Relaxed structures: P63/mmc Mg(0001) on Pm-3m YAg(111)

19 cells of Mg(0001) on 7 of YAg(111), with [7-810] along [2-31]; the film is strained by −1.4% and −1.4% in the plane and +0.8% along its normal. The learned potential PET-MAD placed the film on the substrate, for up to three pairs of terminations. DFT then relaxed up to 6 Å on each side of the interface, with the rest of the substrate held and the rest of the film rigid, and the same atoms of each slab alone.

The interface (Ag42Mg95Y42), relaxed in r2SCAN+rVV10:
179
Lattice="-2.5527 13.264 0 -10.2106 -8.8427 0 0 0 38.4" pbc="T T F"
Y -7.67 -4.418 7.318
Y -10.222 0.003 7.318
Y -5.117 0.003 7.318
Y -0.011 0.003 7.318
Y -7.669 4.424 7.318
Y -2.564 4.424 7.318
Y -5.117 8.846 7.318
Ag -10.221 -5.893 8.347
Ag -7.669 -1.472 8.347
Ag -2.563 -1.472 8.347
Ag -10.221 2.949 8.347
Ag -5.116 2.949 8.347
Ag -7.669 7.371 8.347
Ag -2.563 7.371 8.347
Y -10.217 -2.948 9.302
Y -5.112 -2.948 9.302
Y -7.664 1.473 9.302
Y -2.559 1.473 9.302
Y -10.217 5.894 9.302
Y -5.112 5.894 9.302
Y -2.559 10.315 9.302
Ag -7.664 -4.419 10.289
Ag -10.217 0.002 10.289
Ag -5.112 0.002 10.289
Ag -0.006 0.002 10.289
Ag -7.664 4.423 10.289
Ag -2.559 4.423 10.289
Ag -5.112 8.845 10.289
Y -10.21 -5.895 11.383
Y -7.657 -1.474 11.383
Y -2.552 -1.474 11.383
Y -10.21 2.947 11.383
Y -5.105 2.947 11.383
Y -7.657 7.369 11.383
Y -2.552 7.369 11.383
Ag -10.211 -2.948 12.441
Ag -5.105 -2.948 12.441
Ag -7.658 1.474 12.441
Ag -2.553 1.474 12.441
Ag -10.211 5.895 12.441
Ag -5.105 5.895 12.441
Ag -2.553 10.316 12.441
Y -7.658 -4.421 13.483
Y -10.211 0 13.483
Y -5.105 0 13.483
Y 0 0 13.483
Y -7.658 4.421 13.483
Y -2.553 4.421 13.483
Y -5.105 8.843 13.483
Ag -10.216 -5.884 14.426
Ag -7.674 -1.472 14.489
Ag -2.599 -1.456 14.51
Ag -5.1 2.941 14.488
Ag -10.192 2.978 14.49
Ag -7.628 7.321 14.511
Ag -2.508 7.423 14.511
Y -10.177 -3.017 15.505
Y -5.149 -3.041 15.502
Y -7.663 1.461 15.46
Y -2.522 1.546 15.481
Y -10.298 5.916 15.492
Y -4.998 5.917 15.5
Y -2.618 10.39 15.498
Ag -9.991 -0.12 16.546
Ag -7.862 4.311 16.463
Ag -5.102 0.252 16.555
Ag -5.115 8.843 16.69
Ag -0.097 -0.028 16.883
Ag -2.524 4.541 16.936
Ag -7.584 -4.513 16.963
Y -10.225 2.79 17.628
Y -5.295 3.099 17.644
Y -7.457 -1.415 17.673
Y -2.891 -1.401 17.707
Y -7.529 6.997 17.707
Y -2.323 7.658 17.726
Y -10.233 -5.905 17.766
Ag -10.053 -2.933 18.394
Ag -2.722 1.638 18.376
Ag -10.282 5.777 18.397
Ag -5.285 -3.461 18.471
Ag -4.6 5.961 18.494
Ag -2.859 10.737 18.477
Ag -7.687 1.443 18.561
Mg -5.155 8.834 19.597
Mg -11.883 3.994 20.205
Mg -7.861 -3.377 20.287
Mg -4.415 0.663 20.254
Mg -10.133 -1.124 20.421
Mg -3.548 3.75 20.361
Mg -8.795 4.798 20.429
Mg -8.564 -6.323 20.742
Mg -10.845 -4.191 20.7
Mg -1.356 1.606 20.724
Mg -9.522 1.838 20.737
Mg -4.886 -2.274 20.771
Mg -1.949 -1.466 20.796
Mg -7.242 -0.265 20.8
Mg -6.561 2.781 20.755
Mg -5.95 5.804 20.755
Mg -2.973 6.733 20.787
Mg -8.118 7.937 20.762
Mg -2.221 9.672 20.79
Mg -9.779 -7.645 23.235
Mg -9.082 -4.598 23.24
Mg -8.446 -1.607 23.218
Mg -4.765 2.37 23.178
Mg -1.85 3.331 23.242
Mg -10.054 3.577 23.189
Mg -6.165 -3.65 23.255
Mg -11.377 -2.483 23.256
Mg -5.463 -0.617 23.271
Mg -2.545 0.276 23.261
Mg -10.682 0.496 23.269
Mg -7.76 1.456 23.323
Mg -7.105 4.472 23.269
Mg -4.133 5.371 23.265
Mg -9.347 6.558 23.259
Mg -6.384 7.518 23.272
Mg -3.483 8.439 23.285
Mg -5.735 10.49 23.277
Mg -2.751 11.469 23.268
Mg -8.561 -6.305 25.861
Mg -10.845 -4.211 25.861
Mg -7.889 -3.28 25.861
Mg -4.934 -2.349 25.861
Mg -1.978 -1.419 25.861
Mg -10.174 -1.186 25.861
Mg -7.218 -0.255 25.861
Mg -4.262 0.676 25.861
Mg -1.306 1.607 25.861
Mg -9.502 1.839 25.861
Mg -6.546 2.77 25.861
Mg -3.59 3.701 25.861
Mg -11.786 3.934 25.861
Mg -8.83 4.864 25.861
Mg -5.874 5.795 25.861
Mg -2.918 6.726 25.861
Mg -8.158 7.889 25.861
Mg -5.202 8.82 25.861
Mg -2.247 9.751 25.861
Mg -9.768 -7.625 28.474
Mg -9.096 -4.6 28.474
Mg -6.141 -3.669 28.474
Mg -3.185 -2.738 28.474
Mg -11.38 -2.506 28.474
Mg -8.425 -1.575 28.474
Mg -5.469 -0.644 28.474
Mg -2.513 0.287 28.474
Mg -10.709 0.519 28.474
Mg -7.753 1.45 28.474
Mg -4.797 2.381 28.474
Mg -1.841 3.312 28.474
Mg -10.037 3.545 28.474
Mg -7.081 4.475 28.474
Mg -4.125 5.406 28.474
Mg -9.365 6.57 28.474
Mg -6.409 7.501 28.474
Mg -3.454 8.431 28.474
Mg -2.782 11.456 28.474
Mg -8.561 -6.306 31.107
Mg -10.845 -4.211 31.107
Mg -7.889 -3.28 31.107
Mg -4.933 -2.35 31.107
Mg -1.978 -1.419 31.107
Mg -10.173 -1.186 31.107
Mg -7.217 -0.255 31.107
Mg -4.261 0.676 31.107
Mg -1.306 1.606 31.107
Mg -9.501 1.839 31.107
Mg -6.545 2.77 31.107
Mg -3.59 3.701 31.107
Mg -11.785 3.933 31.107
Mg -8.829 4.864 31.107
Mg -5.874 5.795 31.107
Mg -2.918 6.726 31.107
Mg -8.158 7.889 31.107
Mg -5.202 8.82 31.107
Mg -2.246 9.751 31.107

The strained slab of P63/mmc Mg(0001) alone (Mg95), relaxed in r2SCAN+rVV10:
95
Lattice="-2.5527 13.264 0 -10.2106 -8.8427 0 0 0 24" pbc="T T F"
Mg -8.574 -6.311 6.762
Mg -10.857 -4.216 6.759
Mg -7.902 -3.285 6.759
Mg -4.947 -2.354 6.761
Mg -1.99 -1.423 6.761
Mg -10.186 -1.192 6.759
Mg -7.23 -0.26 6.763
Mg -4.276 0.671 6.754
Mg -1.319 1.601 6.761
Mg -9.513 1.834 6.761
Mg -6.558 2.764 6.764
Mg -3.603 3.695 6.759
Mg -11.799 3.93 6.755
Mg -8.843 4.859 6.76
Mg -5.886 5.789 6.762
Mg -2.93 6.721 6.761
Mg -8.171 7.884 6.761
Mg -5.215 8.815 6.759
Mg -2.259 9.747 6.763
Mg -9.779 -7.627 9.395
Mg -9.107 -4.602 9.394
Mg -6.152 -3.671 9.395
Mg -3.196 -2.74 9.393
Mg -11.391 -2.507 9.395
Mg -8.435 -1.576 9.394
Mg -5.479 -0.646 9.395
Mg -2.524 0.285 9.397
Mg -10.72 0.517 9.394
Mg -7.764 1.448 9.397
Mg -4.809 2.38 9.395
Mg -1.852 3.31 9.394
Mg -10.047 3.541 9.395
Mg -7.092 4.474 9.395
Mg -4.136 5.404 9.395
Mg -9.376 6.567 9.395
Mg -6.421 7.499 9.393
Mg -3.465 8.429 9.393
Mg -2.793 11.455 9.396
Mg -8.571 -6.309 12
Mg -10.855 -4.215 12
Mg -7.899 -3.284 12
Mg -4.943 -2.353 12
Mg -1.988 -1.423 12
Mg -10.183 -1.19 12
Mg -7.227 -0.259 12
Mg -4.271 0.672 12
Mg -1.316 1.603 12
Mg -9.511 1.835 12
Mg -6.555 2.766 12
Mg -3.6 3.697 12
Mg -11.795 3.93 12
Mg -8.839 4.86 12
Mg -5.884 5.791 12
Mg -2.928 6.722 12
Mg -8.168 7.885 12
Mg -5.212 8.816 12
Mg -2.256 9.747 12
Mg -9.778 -7.629 14.613
Mg -9.106 -4.604 14.613
Mg -6.15 -3.673 14.613
Mg -3.194 -2.742 14.613
Mg -11.39 -2.51 14.613
Mg -8.434 -1.579 14.613
Mg -5.478 -0.648 14.613
Mg -2.523 0.283 14.613
Mg -10.718 0.515 14.613
Mg -7.762 1.446 14.613
Mg -4.807 2.377 14.613
Mg -1.851 3.308 14.613
Mg -10.046 3.541 14.613
Mg -7.09 4.471 14.613
Mg -4.135 5.402 14.613
Mg -9.374 6.566 14.613
Mg -6.419 7.497 14.613
Mg -3.463 8.427 14.613
Mg -2.791 11.452 14.613
Mg -8.57 -6.31 17.246
Mg -10.854 -4.215 17.246
Mg -7.898 -3.284 17.246
Mg -4.943 -2.354 17.246
Mg -1.987 -1.423 17.246
Mg -10.182 -1.19 17.246
Mg -7.227 -0.259 17.246
Mg -4.271 0.672 17.246
Mg -1.315 1.602 17.246
Mg -9.511 1.835 17.246
Mg -6.555 2.766 17.246
Mg -3.599 3.697 17.246
Mg -11.794 3.929 17.246
Mg -8.839 4.86 17.246
Mg -5.883 5.791 17.246
Mg -2.927 6.722 17.246
Mg -8.167 7.885 17.246
Mg -5.211 8.816 17.246
Mg -2.256 9.747 17.246

The interface (Ag42Mg95Y42), relaxed in r2SCAN+rVV10:
179
Lattice="-2.5527 13.264 0 -10.2106 -8.8427 0 0 0 38.4" pbc="T T F"
Ag -10.21 -5.889 7.171
Ag -7.657 -1.467 7.171
Ag -2.552 -1.467 7.171
Ag -10.21 2.954 7.171
Ag -5.105 2.954 7.171
Ag -7.657 7.375 7.171
Ag -2.552 7.375 7.171
Y -10.211 -2.946 7.889
Y -5.106 -2.946 7.889
Y -7.659 1.475 7.889
Y -2.553 1.475 7.889
Y -10.211 5.897 7.889
Y -5.106 5.897 7.889
Y -2.553 10.318 7.889
Ag -7.661 -4.421 8.931
Ag -10.214 0 8.931
Ag -5.109 0 8.931
Ag -0.003 0 8.931
Ag -7.661 4.421 8.931
Ag -2.556 4.421 8.931
Ag -5.109 8.843 8.931
Y -10.213 -5.894 10.016
Y -7.66 -1.473 10.016
Y -2.555 -1.473 10.016
Y -10.213 2.948 10.016
Y -5.108 2.948 10.016
Y -7.66 7.37 10.016
Y -2.555 7.37 10.016
Ag -10.215 -2.946 10.957
Ag -5.11 -2.946 10.957
Ag -7.662 1.476 10.957
Ag -2.557 1.476 10.957
Ag -10.215 5.897 10.957
Ag -5.11 5.897 10.957
Ag -2.557 10.318 10.957
Y -7.658 -4.421 12.052
Y -10.211 0 12.052
Y -5.105 0 12.052
Y 0 0 12.052
Y -7.658 4.421 12.052
Y -2.553 4.421 12.052
Y -5.105 8.843 12.052
Ag -10.211 -5.895 13.094
Ag -7.658 -1.474 13.094
Ag -2.553 -1.474 13.094
Ag -10.211 2.948 13.094
Ag -5.105 2.948 13.094
Ag -7.658 7.369 13.094
Ag -2.553 7.369 13.094
Y -10.216 -2.932 14.12
Y -5.098 -2.95 14.117
Y -10.226 5.885 14.122
Y -2.558 10.316 14.071
Y -7.644 1.5 14.227
Y -2.583 1.471 14.244
Y -5.097 5.873 14.231
Ag -10.127 -0.007 15.028
Ag -0.03 0.069 15.018
Ag -5.165 8.781 15.029
Ag -7.669 -4.421 15.109
Ag -5.097 -0.023 15.133
Ag -7.678 4.425 15.137
Ag -2.539 4.456 15.136
Y -2.414 -1.693 16.13
Y -10.471 2.924 16.119
Y -2.444 7.603 16.113
Y -10.226 -5.76 16.16
Y -7.541 -1.541 16.16
Y -7.79 7.298 16.155
Y -5.103 2.944 16.31
Ag -5.044 -3.056 17.238
Ag -10.138 -2.84 17.228
Ag -10.34 5.914 17.24
Ag -7.225 1.207 17.399
Ag -5.579 5.649 17.397
Ag -2.524 2.021 17.468
Ag -2.556 10.314 17.767
Y -9.89 0.142 18.045
Y -0.274 0.207 18.032
Y -5.148 8.476 18.043
Y -4.593 -0.166 18.14
Y -8.09 4.066 18.146
Y -2.664 4.99 18.147
Y -7.667 -4.412 18.2
Mg -10.539 -5.562 19.872
Mg -7.209 -1.38 19.907
Mg -11.264 2.716 19.941
Mg -7.819 6.928 19.904
Mg -2.233 8.389 19.949
Mg -4.395 11.002 19.929
Mg -4.815 -3.32 20.231
Mg -10.035 -2.513 20.234
Mg -10.695 5.831 20.229
Mg -6.472 1.68 20.255
Mg -3.356 2.439 20.284
Mg -5.553 4.76 20.265
Mg -0.954 0.393 21.07
Mg -9.417 0.617 21.088
Mg -4.986 7.846 21.087
Mg -7.669 -4.423 21.2
Mg -4.149 -0.439 21.168
Mg -8.548 3.791 21.169
Mg -2.669 5.508 21.171
Mg -2.556 10.319 22.806
Mg -7.467 0.315 23.33
Mg -1.647 2.219 23.332
Mg -6.211 6.311 23.335
Mg -8.918 -5.805 23.434
Mg -5.834 -4.813 23.431
Mg -8.232 -2.635 23.426
Mg -12.01 4.46 23.438
Mg -9.152 5.519 23.447
Mg -11.077 -3.676 23.45
Mg -5.311 -1.835 23.455
Mg -2.252 -0.853 23.502
Mg -10.561 -0.673 23.453
Mg -4.566 1.286 23.458
Mg -9.83 2.372 23.513
Mg -6.823 3.308 23.453
Mg -3.941 4.253 23.451
Mg -3.247 7.325 23.513
Mg -5.517 9.488 23.453
Mg -10.622 -5.349 26.048
Mg -7.667 -4.418 26.048
Mg -4.711 -3.488 26.048
Mg -9.95 -2.324 26.048
Mg -6.995 -1.393 26.048
Mg -4.039 -0.462 26.048
Mg -1.083 0.468 26.048
Mg -9.279 0.701 26.048
Mg -6.323 1.632 26.048
Mg -3.367 2.563 26.048
Mg -11.563 2.795 26.048
Mg -8.607 3.726 26.048
Mg -5.651 4.657 26.048
Mg -2.696 5.588 26.048
Mg -10.891 5.821 26.048
Mg -7.935 6.751 26.048
Mg -4.979 7.682 26.048
Mg -2.024 8.613 26.048
Mg -4.308 10.707 26.048
Mg -8.873 -5.738 28.66
Mg -5.918 -4.807 28.66
Mg -11.157 -3.644 28.66
Mg -8.202 -2.713 28.66
Mg -5.246 -1.782 28.66
Mg -2.29 -0.851 28.66
Mg -10.486 -0.619 28.66
Mg -7.53 0.312 28.66
Mg -4.574 1.243 28.66
Mg -1.619 2.174 28.66
Mg -9.814 2.406 28.66
Mg -6.858 3.337 28.66
Mg -3.902 4.268 28.66
Mg -12.098 4.501 28.66
Mg -9.142 5.432 28.66
Mg -6.186 6.362 28.66
Mg -3.231 7.293 28.66
Mg -5.515 9.388 28.66
Mg -2.559 10.318 28.66
Mg -10.622 -5.349 31.294
Mg -7.666 -4.419 31.294
Mg -4.71 -3.488 31.294
Mg -9.95 -2.324 31.294
Mg -6.994 -1.393 31.294
Mg -4.038 -0.463 31.294
Mg -1.083 0.468 31.294
Mg -9.278 0.701 31.294
Mg -6.322 1.632 31.294
Mg -3.367 2.562 31.294
Mg -11.562 2.795 31.294
Mg -8.606 3.726 31.294
Mg -5.651 4.657 31.294
Mg -2.695 5.588 31.294
Mg -10.89 5.82 31.294
Mg -7.935 6.751 31.294
Mg -4.979 7.682 31.294
Mg -2.023 8.613 31.294
Mg -4.307 10.707 31.294
